Relaxed structures from a DFT study of these cases:
- tetrakis(dimethylamido)zirconium adsorbed on amorphous SiO2 with 4.1 OH per nm²
- the reaction O-H* + Zr(NMe2)4 → O-Zr(NMe2)3* + HNMe2 (with further changes of bonds; Zr(NMe2)4 = tetrakis(dimethylamido)zirconium) on amorphous SiO2 with 4.1 OH per nm²

They can include metastable forms and reference structures, such as a clean host or a free molecule. Learned potentials proposed many of the starting structures, and made any amorphous part.

A slab (C8H36N4O60Si29Zr), relaxed in r2SCAN+rVV10 with the first 34 atoms held:
138
Lattice="12.0481 0 0 -0.1842 12.0409 0 0 0 32.5" pbc="T T F"
H 6.495 8.504 6
H 1.397 2.37 6.221
H 5.891 4.253 6.189
H 11.44 11.547 6.236
O 0.269 11.59 6.618
O 0.771 2.226 6.933
O 8.161 3.645 7.092
H 10.634 4.226 7.212
Si 6.606 3.958 7.436
Si 6.571 8.685 7.449
Si 0.771 0.764 7.654
O 7.192 10.182 7.744
H 2.94 4.14 7.884
Si 9.444 3.98 8.027
O 5.941 2.668 8.148
O 7.549 7.546 8.092
O 5.076 8.57 8.086
O 2.237 0.405 8.21
O 6.488 5.182 8.481
O 9.145 0.083 8.704
O 11.695 0.874 8.784
O 9.067 5.368 8.81
O 3.884 10.753 8.875
O 9.703 2.679 8.951
Si 7.654 6.183 8.968
Si 7.948 10.878 9
Si 3.326 0.06 9.346
Si 10.2 1.178 9.301
Si 4.285 9.267 9.312
O 8.806 9.659 9.647
O 2.968 8.441 9.835
O 6.863 11.426 10.101
O 5.329 9.28 10.562
O 2.308 11.819 10.685
Si 3.018 4.295 9.329
O 3.024 5.892 9.448
O 4.471 1.163 9.66
Si 5.366 2.513 9.667
O 4.387 3.745 9.99
O 1.811 3.597 10.158
O 7.323 6.42 10.536
Si 2.851 7.016 10.563
O 6.534 2.613 10.8
O 10.35 1.098 10.903
Si 9.198 9.475 11.215
O 1.402 6.77 11.256
O 10.677 10.013 11.504
O 11.735 3.274 11.554
O 4.134 7.023 11.572
Si 1.302 3.314 11.673
O 9.006 7.96 11.713
Si 7.107 11.49 11.704
O 9.041 3.181 11.772
Si 10.452 2.365 11.92
Si 4.966 8.392 11.906
Si 7.61 2.435 12.004
Si 7.664 7.078 11.965
Si 2.011 0.284 12.141
O 7.963 0.86 12.054
O 8.17 10.354 12.102
O 1.96 1.919 12.223
O 0.335 11.797 12.386
O 6.409 7.985 12.494
O 1.702 4.577 12.647
Si 1.174 6.125 12.733
O 5.861 11.319 12.722
O 3.977 9.249 12.848
Si 11.401 10.605 12.823
O 7.957 6.038 13.16
O 2.779 11.62 13.256
O 10.711 1.844 13.415
O 11.724 6.139 13.356
O 0.196 9.346 13.391
O 7.107 2.775 13.504
O 1.96 7.211 13.673
Si 3.379 10.272 13.947
O 10.325 11.261 13.863
Si 1.16 8.471 14.356
Si 5.961 11.275 14.371
Si 10.298 0.725 14.509
H 8.024 10.4 14.477
Si 8.289 6.414 14.719
O 9.736 7.163 14.745
O 6.223 0.73 14.939
O 8.75 1.041 14.871
Si 7.35 1.886 14.867
Si 11.229 6.569 14.871
O 2.286 9.502 14.875
O 7.147 10.272 14.859
O 4.582 10.67 14.935
H 7.034 8.244 15.151
O 7.149 7.316 15.401
O 0.178 7.751 15.431
H 2.333 3.995 15.569
O 8.446 5.042 15.588
H 2.084 5.745 15.639
H 2.51 0.167 15.703
O 11.246 0.777 15.795
H 9.373 4.886 15.855
O 11.188 5.303 15.868
H 7.518 3.719 16.058
O 7.161 2.812 16.16
C 2.3 4.856 16.241
H 4.106 2.063 16.264
H -0.041 4.973 16.417
H 11.144 1.4 16.571
H 3.301 5.003 16.665
C 2.273 0.123 16.772
H 1.068 11.791 16.864
H 2.778 11.445 17.235
C 3.757 1.954 17.298
N 1.286 4.664 17.281
N 2.4 1.435 17.367
H 1.003 6.738 17.631
H 9.106 2.448 17.69
H 4.467 1.299 17.819
H 3.823 2.944 17.771
H 10.109 3.904 17.757
N 11.154 2.131 18.16
Zr 1.1 2.742 18.18
C 9.939 2.928 18.217
C 1.254 5.822 18.179
H 10.32 0.189 18.406
H 2.221 5.976 18.673
H 11.987 0.353 18.946
C 11.021 0.876 18.896
H 0.495 5.685 18.954
H 9.616 3.094 19.255
H 10.679 1.043 19.926
N 1.627 2.985 20.141
H 3.531 2.111 20.18
H 11.79 3.869 20.463
C 2.819 2.586 20.856
C 0.653 3.607 21.014
H 3.316 3.448 21.324
H 1.04 4.532 21.467
H 2.587 1.87 21.657
H 0.353 2.938 21.834

A slab (C8H36N4O60Si29Zr), relaxed in r2SCAN+rVV10 with the first 34 atoms held:
138
Lattice="12.0481 0 0 -0.1842 12.0409 0 0 0 32.5" pbc="T T F"
H 6.495 8.504 6
H 1.397 2.37 6.221
H 5.891 4.253 6.189
H 11.44 11.547 6.236
O 0.269 11.59 6.618
O 0.771 2.226 6.933
O 8.161 3.645 7.092
H 10.634 4.226 7.212
Si 6.606 3.958 7.436
Si 6.571 8.685 7.449
Si 0.771 0.764 7.654
O 7.192 10.182 7.744
H 2.94 4.14 7.884
Si 9.444 3.98 8.027
O 5.941 2.668 8.148
O 7.549 7.546 8.092
O 5.076 8.57 8.086
O 2.237 0.405 8.21
O 6.488 5.182 8.481
O 9.145 0.083 8.704
O 11.695 0.874 8.784
O 9.067 5.368 8.81
O 3.884 10.753 8.875
O 9.703 2.679 8.951
Si 7.654 6.183 8.968
Si 7.948 10.878 9
Si 3.326 0.06 9.346
Si 10.2 1.178 9.301
Si 4.285 9.267 9.312
O 8.806 9.659 9.647
O 2.968 8.441 9.835
O 6.863 11.426 10.101
O 5.329 9.28 10.562
O 2.308 11.819 10.685
Si 3.014 4.297 9.326
O 3.01 5.892 9.463
O 4.471 1.164 9.66
Si 5.363 2.516 9.671
O 4.38 3.747 9.989
O 1.796 3.593 10.132
O 7.315 6.419 10.534
Si 2.846 7.022 10.573
O 6.519 2.62 10.822
O 10.346 1.096 10.902
Si 9.192 9.47 11.216
O 1.397 6.799 11.273
O 11.708 3.299 11.518
O 10.676 9.989 11.512
Si 1.276 3.317 11.642
O 4.126 7.032 11.581
O 8.993 7.958 11.715
Si 7.105 11.493 11.704
O 9.034 3.185 11.762
Si 10.446 2.375 11.902
Si 4.958 8.401 11.913
Si 7.608 2.437 12.014
Si 7.651 7.077 11.965
Si 1.996 0.281 12.135
O 7.961 0.862 12.051
O 8.174 10.36 12.104
O 1.902 1.911 12.181
O 0.327 11.77 12.373
O 6.401 7.985 12.498
O 1.677 4.578 12.615
Si 1.173 6.128 12.738
O 5.862 11.323 12.725
O 3.97 9.266 12.849
Si 11.415 10.572 12.824
O 7.954 6.034 13.155
O 2.757 11.632 13.264
O 10.732 1.847 13.391
O 11.722 6.138 13.369
O 0.209 9.314 13.39
O 7.161 2.77 13.536
H 5.252 4.688 13.51
H 4.208 2.416 13.566
O 1.965 7.184 13.704
O 10.356 11.236 13.886
Si 3.371 10.29 13.952
H 3.774 5.349 14.219
H 2.75 3.031 14.36
Si 1.178 8.457 14.374
Si 5.964 11.27 14.376
Si 10.335 0.723 14.474
C 3.774 2.681 14.547
C 4.736 4.877 14.466
H 8.01 10.367 14.453
Si 8.279 6.404 14.715
O 9.726 7.159 14.758
O 7.138 10.244 14.849
O 8.792 0.998 14.859
Si 7.401 1.859 14.878
Si 11.225 6.596 14.868
O 2.286 9.509 14.88
O 4.574 10.693 14.934
O 6.271 0.718 14.95
H 5.323 5.611 15.025
H 3.711 1.755 15.128
N 4.568 3.667 15.233
H 7.052 8.257 15.167
O 7.151 7.321 15.393
O 0.177 7.754 15.445
O 8.443 5.016 15.554
O 11.33 0.961 15.727
H 9.342 4.899 15.911
O 11.143 5.325 15.879
H 7.63 3.697 16.075
H 2.296 4.643 16.066
O 7.297 2.773 16.21
H 11.93 4.895 16.236
H 11.364 0.318 16.436
C 2.037 4.543 17.124
Zr 5.028 3.364 17.219
H 1.128 3.904 17.2
H 3.735 11.767 17.224
H 1.758 5.541 17.507
H 2.967 1.186 17.57
H 6.185 11.814 17.709
H 4.803 6.281 17.822
C 3.827 0.594 17.896
N 5.027 1.403 17.899
N 3.13 3.967 17.851
H 6.468 6.873 17.904
N 6.242 4.78 18.128
C 5.766 6.137 18.32
C 6.167 0.645 18.355
H 7.07 1.261 18.365
H 8.289 5.251 18.396
H 7.863 3.55 18.656
C 7.509 4.576 18.789
H 3.599 0.202 18.9
C 2.833 3.862 19.264
H 6.018 0.256 19.375
H 5.627 6.371 19.388
H 1.957 3.22 19.456
H 2.622 4.844 19.718
H 3.679 3.425 19.803
H 7.444 4.767 19.872

A slab (C8H36N4O60Si29Zr), relaxed in r2SCAN+rVV10 with the first 34 atoms held:
138
Lattice="12.0481 0 0 -0.1842 12.0409 0 0 0 32.5" pbc="T T F"
H 6.495 8.504 6
H 1.397 2.37 6.221
H 5.891 4.253 6.189
H 11.44 11.547 6.236
O 0.269 11.59 6.618
O 0.771 2.226 6.933
O 8.161 3.645 7.092
H 10.634 4.226 7.212
Si 6.606 3.958 7.436
Si 6.571 8.685 7.449
Si 0.771 0.764 7.654
O 7.192 10.182 7.744
H 2.94 4.14 7.884
Si 9.444 3.98 8.027
O 5.941 2.668 8.148
O 7.549 7.546 8.092
O 5.076 8.57 8.086
O 2.237 0.405 8.21
O 6.488 5.182 8.481
O 9.145 0.083 8.704
O 11.695 0.874 8.784
O 9.067 5.368 8.81
O 3.884 10.753 8.875
O 9.703 2.679 8.951
Si 7.654 6.183 8.968
Si 7.948 10.878 9
Si 3.326 0.06 9.346
Si 10.2 1.178 9.301
Si 4.285 9.267 9.312
O 8.806 9.659 9.647
O 2.968 8.441 9.835
O 6.863 11.426 10.101
O 5.329 9.28 10.562
O 2.308 11.819 10.685
Si 3.019 4.303 9.326
O 3.052 5.898 9.457
O 4.472 1.158 9.658
Si 5.361 2.509 9.662
O 4.372 3.731 9.998
O 1.784 3.632 10.136
O 7.307 6.437 10.525
Si 2.865 7.022 10.569
O 6.528 2.608 10.793
O 10.344 1.1 10.903
O 1.408 6.788 11.247
Si 9.181 9.461 11.217
O 11.697 3.304 11.522
O 10.661 10.004 11.497
Si 1.262 3.331 11.638
O 4.129 7.04 11.596
O 9.01 7.945 11.713
Si 7.104 11.479 11.718
O 9.026 3.177 11.783
Si 10.441 2.37 11.913
Si 4.982 8.401 11.921
Si 7.6 2.422 11.992
Si 7.674 7.055 11.972
Si 1.978 0.292 12.119
O 7.968 0.853 12.053
O 8.148 10.329 12.097
O 1.904 1.926 12.164
O 0.303 11.803 12.334
O 6.418 7.966 12.515
O 1.653 4.583 12.633
Si 1.156 6.142 12.713
Si 11.399 10.602 12.799
O 5.875 11.343 12.772
O 4.005 9.277 12.867
O 8.001 5.954 13.085
O 11.694 6.186 13.31
O 0.227 9.354 13.346
O 2.726 11.634 13.252
O 10.74 1.845 13.402
O 7.061 2.758 13.484
H 4.995 4.462 13.452
H 3.963 2.2 13.693
O 1.943 7.19 13.694
Si 3.363 10.304 13.942
O 10.359 11.266 13.865
H 3.623 5.239 14.266
Si 1.16 8.484 14.342
C 4.571 4.715 14.435
Si 5.953 11.302 14.427
Si 10.298 0.716 14.478
H 2.54 2.863 14.512
C 3.568 2.511 14.67
Si 8.32 6.093 14.695
Si 7.362 1.903 14.846
Si 11.229 6.6 14.834
O 9.692 7.009 14.825
O 8.783 1.124 14.876
H 5.268 5.424 14.904
O 2.288 9.504 14.868
H 7.184 9.465 14.885
O 4.525 10.763 14.946
O 6.25 0.758 15.016
O 7.175 10.423 14.992
O 8.868 4.569 15.15
H 3.537 1.624 15.307
N 4.398 3.53 15.253
O 0.139 7.796 15.404
H 9.786 4.54 15.47
O 7.132 6.588 15.564
O 11.245 0.782 15.794
O 11.372 5.291 15.818
H 7.919 3.694 15.867
O 7.268 2.942 16.113
H 0.2 4.974 16.056
H 2.414 4.873 16.288
H 11.039 1.441 16.456
H 6.814 5.82 16.845
Zr 5.192 3.575 17.092
C 2.289 4.853 17.375
H 4.279 0 17.499
H 1.366 4.291 17.621
H 2.119 5.887 17.718
H 3.238 1.405 17.799
N 6.476 5.373 17.772
H 4.887 6.754 17.779
H 6.765 0.265 17.948
N 3.439 4.245 17.996
C 4.143 0.889 18.131
N 5.286 1.777 18.059
H 8.245 4.259 18.076
C 5.725 6.469 18.414
C 6.491 1.145 18.55
H 7.337 1.837 18.518
H 6.374 7.341 18.547
C 7.665 5.039 18.569
H 8.307 5.918 18.695
H 3.97 0.542 19.161
C 3.264 4.17 19.431
H 5.341 6.154 19.385
H 6.372 0.808 19.591
H 7.372 4.681 19.559
H 2.375 3.577 19.698
H 4.128 3.692 19.901
H 3.133 5.164 19.888

A slab (C8H36N4O60Si29Zr), relaxed in r2SCAN+rVV10 with the first 34 atoms held:
138
Lattice="12.0481 0 0 -0.1842 12.0409 0 0 0 32.5" pbc="T T F"
H 6.495 8.504 6
H 1.397 2.37 6.221
H 5.891 4.253 6.189
H 11.44 11.547 6.236
O 0.269 11.59 6.618
O 0.771 2.226 6.933
O 8.161 3.645 7.092
H 10.634 4.226 7.212
Si 6.606 3.958 7.436
Si 6.571 8.685 7.449
Si 0.771 0.764 7.654
O 7.192 10.182 7.744
H 2.94 4.14 7.884
Si 9.444 3.98 8.027
O 5.941 2.668 8.148
O 7.549 7.546 8.092
O 5.076 8.57 8.086
O 2.237 0.405 8.21
O 6.488 5.182 8.481
O 9.145 0.083 8.704
O 11.695 0.874 8.784
O 9.067 5.368 8.81
O 3.884 10.753 8.875
O 9.703 2.679 8.951
Si 7.654 6.183 8.968
Si 7.948 10.878 9
Si 3.326 0.06 9.346
Si 10.2 1.178 9.301
Si 4.285 9.267 9.312
O 8.806 9.659 9.647
O 2.968 8.441 9.835
O 6.863 11.426 10.101
O 5.329 9.28 10.562
O 2.308 11.819 10.685
Si 2.986 4.288 9.338
O 2.908 5.877 9.512
O 4.463 1.174 9.659
Si 5.354 2.526 9.668
O 4.376 3.766 9.978
O 1.802 3.525 10.151
O 7.323 6.426 10.536
Si 2.838 7.034 10.611
O 6.51 2.631 10.818
O 10.371 1.09 10.905
Si 9.232 9.465 11.211
O 1.439 6.855 11.413
O 10.734 9.937 11.534
O 11.714 3.314 11.575
O 4.164 7.016 11.559
Si 1.291 3.303 11.676
O 9.004 7.959 11.716
Si 7.127 11.486 11.696
O 9.031 3.168 11.754
Si 10.447 2.372 11.894
Si 4.966 8.401 11.9
Si 7.592 2.445 12.015
Si 7.648 7.099 11.968
O 7.947 0.871 12.057
O 8.231 10.387 12.085
Si 2.041 0.245 12.166
O 1.837 1.868 12.235
O 6.416 8.038 12.484
O 1.762 4.561 12.623
O 0.477 11.543 12.554
O 5.884 11.274 12.7
Si 1.195 6.101 12.839
O 3.943 9.249 12.8
Si 11.409 10.442 12.922
O 7.883 6.088 13.191
O 2.981 11.755 13.204
O 11.713 5.901 13.322
O 10.733 1.823 13.399
O 7.132 2.789 13.533
H 4.159 5.279 13.704
O -0.097 9.132 13.691
O 10.281 11.212 13.841
O 1.812 7.164 13.908
Si 3.409 10.33 13.876
H 10.41 3.397 14.248
Si 5.98 11.265 14.346
O 9.965 4.236 14.429
H 8.095 10.526 14.4
Si 10.293 0.668 14.456
Si 1.1 8.503 14.621
H 3.296 3.185 14.726
C 4.271 5.647 14.735
Si 10.849 5.595 14.656
H 4.244 6.738 14.717
O 2.175 9.714 14.667
O 8.762 0.991 14.832
Si 8.132 6.486 14.771
O 7.247 10.359 14.832
O 6.212 0.732 14.884
Si 7.372 1.851 14.863
O 9.75 6.752 14.884
O 4.631 10.601 14.897
H 5.272 5.348 15.077
H 7.252 8.619 15.051
O 7.257 7.689 15.332
H 0.582 3.502 15.368
H 8.383 4.507 15.523
N 3.248 5.107 15.618
O 11.287 0.853 15.719
C 3.413 3.672 15.709
O 7.751 5.218 15.713
O 0.683 7.979 16.049
H 4.417 3.406 16.077
N 11.788 5.307 16.128
O 7.344 2.692 16.225
H 6.968 3.582 16.236
C 0.06 3.866 16.256
H 11.343 0.147 16.367
H 2.693 3.216 16.388
H 11.212 3.262 16.416
Zr 1.98 6.386 16.663
H 0.711 3.724 17.122
N 3.309 7.897 17.154
H 5.413 8.13 17.199
H 3.749 9.962 17.225
H 9.955 5.231 17.257
C 10.946 5.695 17.3
H 4.855 6.459 17.268
H 10.833 6.777 17.324
H 2.03 9.548 17.348
C 4.628 7.475 17.6
C 3.034 9.235 17.632
H 11.452 5.359 18.203
H 2.695 3.73 18.508
N 1.799 5.626 18.569
H 4.706 7.495 18.699
H 3.113 9.288 18.731
H 1.006 7.53 19.005
C 2.256 4.427 19.224
C 1.329 6.615 19.517
H 1.438 3.903 19.746
H 3.027 4.646 19.979
H 0.466 6.255 20.1
H 2.114 6.902 20.231

A slab (C8H36N4O60Si29Zr), relaxed in r2SCAN+rVV10 with the first 34 atoms held:
138
Lattice="12.0481 0 0 -0.1842 12.0409 0 0 0 32.5" pbc="T T F"
H 6.495 8.504 6
H 1.397 2.37 6.221
H 5.891 4.253 6.189
H 11.44 11.547 6.236
O 0.269 11.59 6.618
O 0.771 2.226 6.933
O 8.161 3.645 7.092
H 10.634 4.226 7.212
Si 6.606 3.958 7.436
Si 6.571 8.685 7.449
Si 0.771 0.764 7.654
O 7.192 10.182 7.744
H 2.94 4.14 7.884
Si 9.444 3.98 8.027
O 5.941 2.668 8.148
O 7.549 7.546 8.092
O 5.076 8.57 8.086
O 2.237 0.405 8.21
O 6.488 5.182 8.481
O 9.145 0.083 8.704
O 11.695 0.874 8.784
O 9.067 5.368 8.81
O 3.884 10.753 8.875
O 9.703 2.679 8.951
Si 7.654 6.183 8.968
Si 7.948 10.878 9
Si 3.326 0.06 9.346
Si 10.2 1.178 9.301
Si 4.285 9.267 9.312
O 8.806 9.659 9.647
O 2.968 8.441 9.835
O 6.863 11.426 10.101
O 5.329 9.28 10.562
O 2.308 11.819 10.685
Si 3.016 4.294 9.326
O 3.016 5.891 9.458
O 4.47 1.163 9.66
Si 5.364 2.514 9.667
O 4.383 3.746 9.99
O 1.803 3.586 10.137
O 7.322 6.422 10.536
Si 2.846 7.019 10.569
O 6.528 2.617 10.803
O 10.351 1.104 10.902
Si 9.193 9.479 11.217
O 1.397 6.779 11.264
O 11.729 3.292 11.537
O 10.671 10.019 11.512
O 4.127 7.03 11.58
Si 1.297 3.313 11.653
O 9.003 7.965 11.714
Si 7.104 11.495 11.705
O 9.034 3.191 11.758
Si 10.448 2.381 11.906
Si 4.964 8.397 11.91
O 7.963 0.864 12.048
Si 7.608 2.439 12.003
Si 7.665 7.08 11.966
Si 2.006 0.284 12.138
O 8.165 10.356 12.105
O 1.948 1.918 12.203
O 0.333 11.791 12.383
O 6.405 7.978 12.501
O 1.723 4.573 12.618
Si 1.182 6.113 12.736
O 5.861 11.326 12.727
Si 11.4 10.605 12.831
O 3.979 9.261 12.852
O 7.975 6.04 13.156
O 2.769 11.632 13.265
O 10.711 1.862 13.398
O 11.743 6.1 13.378
O 0.19 9.335 13.39
O 7.114 2.777 13.506
O 1.965 7.2 13.679
O 10.34 11.269 13.883
Si 3.376 10.285 13.95
Si 1.165 8.468 14.344
Si 5.959 11.282 14.377
Si 10.316 0.746 14.5
H 8.016 10.401 14.496
H 2.849 2.413 14.593
H 3.304 4.881 14.643
Si 8.339 6.382 14.713
O 9.78 7.136 14.757
O 6.235 0.735 14.945
O 8.765 1.045 14.862
Si 7.363 1.889 14.871
Si 11.264 6.505 14.905
O 2.284 9.503 14.871
O 7.134 10.266 14.865
O 4.574 10.687 14.941
H 7.042 8.172 15.173
O 7.196 7.254 15.436
O 0.197 7.745 15.437
O 8.536 4.991 15.544
C 2.665 2.455 15.673
C 3.132 4.825 15.724
O 11.283 0.84 15.771
H 9.474 4.849 15.786
H 1.916 1.695 15.913
O 11.326 5.3 15.946
H 2.742 5.808 16.03
H 7.575 3.703 16.07
N 2.201 3.77 16.067
H 3.606 2.193 16.178
O 7.178 2.814 16.164
H 4.108 4.691 16.212
H 11.323 1.662 16.332
H 0.528 7.108 17.191
Zr 0.702 4.308 17.295
H 9.363 2.198 17.645
H 9.678 3.932 17.578
N 11.417 2.747 17.767
C 10.006 2.998 18.035
N 0.642 6.574 18.054
H 2.715 6.94 18.114
H 3.723 3.757 18.246
H 11.302 0.708 18.311
H 10.601 6.458 18.287
H 0.879 1.402 18.372
C 11.874 1.608 18.564
C 1.836 7.098 18.737
C 11.47 6.8 18.849
H 1.732 8.169 18.938
N 1.798 3.993 19.049
H 9.812 3.072 19.115
H 11.34 7.861 19.083
C 3.225 3.824 19.212
H 11.749 1.795 19.638
H 1.983 6.567 19.674
H 3.455 2.905 19.773
H 3.683 4.656 19.775
H 11.538 6.247 19.786
H 0.059 4.074 20.233
C 1.149 4.028 20.338
H 1.377 3.127 20.929
H 1.46 4.888 20.958

A slab (C8H36N4O60Si29Zr), relaxed in r2SCAN+rVV10 with the first 34 atoms held:
138
Lattice="12.0481 0 0 -0.1842 12.0409 0 0 0 32.5" pbc="T T F"
H 6.495 8.504 6
H 1.397 2.37 6.221
H 5.891 4.253 6.189
H 11.44 11.547 6.236
O 0.269 11.59 6.618
O 0.771 2.226 6.933
O 8.161 3.645 7.092
H 10.634 4.226 7.212
Si 6.606 3.958 7.436
Si 6.571 8.685 7.449
Si 0.771 0.764 7.654
O 7.192 10.182 7.744
H 2.94 4.14 7.884
Si 9.444 3.98 8.027
O 5.941 2.668 8.148
O 7.549 7.546 8.092
O 5.076 8.57 8.086
O 2.237 0.405 8.21
O 6.488 5.182 8.481
O 9.145 0.083 8.704
O 11.695 0.874 8.784
O 9.067 5.368 8.81
O 3.884 10.753 8.875
O 9.703 2.679 8.951
Si 7.654 6.183 8.968
Si 7.948 10.878 9
Si 3.326 0.06 9.346
Si 10.2 1.178 9.301
Si 4.285 9.267 9.312
O 8.806 9.659 9.647
O 2.968 8.441 9.835
O 6.863 11.426 10.101
O 5.329 9.28 10.562
O 2.308 11.819 10.685
Si 3.016 4.303 9.323
O 3.045 5.899 9.442
O 4.467 1.163 9.662
Si 5.356 2.515 9.654
O 4.37 3.738 9.991
O 1.793 3.629 10.147
O 7.315 6.471 10.517
Si 2.882 7.017 10.562
O 6.549 2.652 10.736
O 10.364 1.092 10.902
Si 9.2 9.487 11.209
O 1.435 6.781 11.262
O 10.681 10.043 11.46
O 11.735 3.299 11.551
O 4.162 7.025 11.573
O 9.054 3.166 11.712
Si 1.3 3.33 11.66
O 9.023 7.976 11.744
Si 7.053 11.474 11.761
Si 10.462 2.371 11.905
Si 7.607 2.456 11.939
Si 4.988 8.401 11.911
O 7.9 0.876 12.027
Si 7.688 7.075 11.958
Si 2.019 0.307 12.129
O 8.186 10.362 12.108
O 1.959 1.937 12.201
O 0.349 11.808 12.385
O 6.428 7.965 12.521
O 1.72 4.577 12.65
Si 1.205 6.125 12.724
O 3.958 9.248 12.823
Si 11.41 10.612 12.78
O 5.95 11.212 12.906
O 8.004 5.924 13.024
O 2.791 11.668 13.247
O 11.741 6.15 13.319
O 0.193 9.324 13.308
O 10.769 1.813 13.383
O 7.078 2.907 13.398
O 1.965 7.192 13.709
Si 3.388 10.308 13.902
O 10.364 11.25 13.865
H 7.622 9.824 13.989
Si 1.151 8.491 14.307
Si 10.23 0.722 14.439
O 9.4 4.188 14.424
Si 8.624 5.614 14.484
O 6.169 0.881 14.749
O 8.692 1.085 14.723
Si 7.322 1.999 14.739
H 5.204 8.115 14.728
Si 6.009 11.293 14.718
O 2.249 9.551 14.815
O 7.215 10.088 14.83
H 4.859 6.4 14.943
Si 11.305 6.519 14.858
O 9.72 6.784 14.858
O 4.525 10.66 14.955
H 10.076 4.043 15.097
O 0.127 7.806 15.38
C 4.904 7.369 15.461
O 7.492 5.541 15.62
H 3.891 7.613 15.804
O 10.982 0.874 15.875
O 11.573 5.263 15.87
H 6.945 6.352 15.947
H 11.853 0.482 15.958
H 7.267 3.865 15.989
O 7.203 2.892 16.069
H 0.418 5.098 16.178
N 5.858 7.341 16.567
H 8.306 11.585 16.631
N 6.215 11.232 16.683
H 10.892 9.038 17.023
Zr 6.916 9.14 17.031
H 9.926 10.513 17.018
H 5.104 0.8 17.118
H 5.385 5.367 17.173
H 4.168 11.237 17.218
C 7.437 11.844 17.232
H 7.555 0.894 17.252
C 5.077 11.799 17.419
H 9.874 6.893 17.523
N 8.858 8.751 17.466
C 10.061 9.554 17.516
C 5.401 6.388 17.577
H 4.384 6.625 17.913
H 8.185 6.823 18.007
C 9.085 7.441 18.052
H 7.6 11.514 18.269
H 6.056 6.402 18.449
H 4.278 9.007 18.369
H 5.28 11.776 18.493
H 10.365 9.752 18.556
N 6.286 9.179 18.988
H 9.381 7.524 19.108
C 4.869 9.115 19.285
H 4.512 10.018 19.801
H 4.635 8.257 19.931
H 8.122 9.419 19.966
C 7.058 9.365 20.196
H 6.775 10.292 20.72
H 6.9 8.54 20.907

A slab (C6H29N3O60Si29Zr), relaxed in r2SCAN+rVV10 with the first 34 atoms held:
128
Lattice="12.0481 0 0 -0.1842 12.0409 0 0 0 32.5" pbc="T T F"
H 6.495 8.504 6
H 1.397 2.37 6.221
H 5.891 4.253 6.189
H 11.44 11.547 6.236
O 0.269 11.591 6.618
O 0.771 2.226 6.933
O 8.161 3.645 7.092
H 10.633 4.226 7.212
Si 6.606 3.958 7.436
Si 6.571 8.685 7.449
Si 0.771 0.764 7.654
O 7.192 10.182 7.744
H 2.94 4.14 7.884
Si 9.444 3.98 8.027
O 5.941 2.668 8.148
O 7.549 7.546 8.092
O 5.076 8.57 8.086
O 2.237 0.405 8.21
O 6.488 5.182 8.481
O 9.145 0.083 8.704
O 11.695 0.874 8.784
O 9.067 5.368 8.81
O 3.884 10.753 8.875
O 9.703 2.679 8.951
Si 7.654 6.183 8.968
Si 7.948 10.878 9.001
Si 3.326 0.06 9.347
Si 10.2 1.178 9.301
Si 4.285 9.267 9.312
O 8.806 9.659 9.647
O 2.968 8.441 9.835
O 6.863 11.426 10.101
O 5.329 9.28 10.562
O 2.308 11.819 10.685
Si 3.021 4.29 9.326
O 3.015 5.885 9.459
O 4.469 1.163 9.66
Si 5.366 2.512 9.666
O 4.388 3.745 9.991
O 1.812 3.565 10.13
O 7.311 6.416 10.533
Si 2.846 7.019 10.566
O 6.531 2.606 10.801
O 10.345 1.095 10.902
O 1.393 6.796 11.246
Si 9.182 9.465 11.221
O 11.722 3.278 11.519
O 10.659 10 11.53
Si 1.288 3.31 11.642
O 4.128 7.026 11.574
O 8.991 7.95 11.707
Si 7.101 11.492 11.706
O 9.034 3.181 11.772
Si 10.446 2.371 11.903
Si 4.964 8.392 11.908
O 7.973 0.856 12.047
Si 7.606 2.428 12.003
Si 7.655 7.062 11.97
Si 1.992 0.275 12.136
O 8.153 10.346 12.11
O 1.929 1.914 12.223
O 0.316 11.782 12.37
O 6.404 7.979 12.498
O 1.685 4.582 12.599
Si 1.145 6.131 12.711
O 5.852 11.348 12.728
O 3.981 9.259 12.849
Si 11.407 10.58 12.838
O 7.944 6.016 13.154
O 11.697 6.168 13.303
O 2.732 11.61 13.277
O 10.731 1.846 13.395
O 0.212 9.334 13.405
O 7.099 2.755 13.504
O 1.961 7.168 13.681
O 10.361 11.256 13.907
Si 3.354 10.259 13.952
Si 1.148 8.417 14.373
H 7.964 10.326 14.424
Si 5.939 11.286 14.377
Si 10.307 0.736 14.487
H 1.523 2.806 14.749
Si 8.31 6.378 14.718
O 9.722 7.189 14.708
O 8.761 1.024 14.854
Si 7.363 1.884 14.873
Si 11.195 6.502 14.864
O 2.283 9.46 14.882
O 7.105 10.259 14.858
O 4.546 10.703 14.938
O 6.231 0.732 14.974
H 2.436 4.285 15.064
H 6.991 8.151 15.164
O 7.135 7.231 15.421
O 0.163 7.696 15.431
C 2.029 3.382 15.526
O 8.544 5.009 15.564
O 11.242 0.945 15.785
H 9.533 4.914 15.756
O 11.14 5.204 15.762
H 2.857 2.792 15.928
H 7.63 3.727 16.024
O 7.232 2.831 16.154
H 0.273 4.321 16.187
H 1.429 11.448 16.37
N 1.074 3.72 16.599
H 3.068 11.909 16.86
H 9.609 2.75 17.154
H 2.046 5.504 17.187
C 2.055 11.705 17.227
Zr 0.087 1.841 17.291
C 1.706 4.562 17.628
N 1.69 0.813 17.93
H 2.104 10.824 17.877
H 2.569 4.051 18.06
C 9.671 2.956 18.23
H 9.501 4.032 18.357
H 0.98 4.787 18.409
H 8.845 2.408 18.695
H 3.514 1.442 18.783
N 10.966 2.551 18.765
C 2.483 1.208 19.077
H 2.062 2.101 19.554
H 2.52 0.414 19.833
C 11.088 2.786 20.184
H 10.972 3.852 20.42
H 0.013 2.458 20.551
H 10.317 2.24 20.743
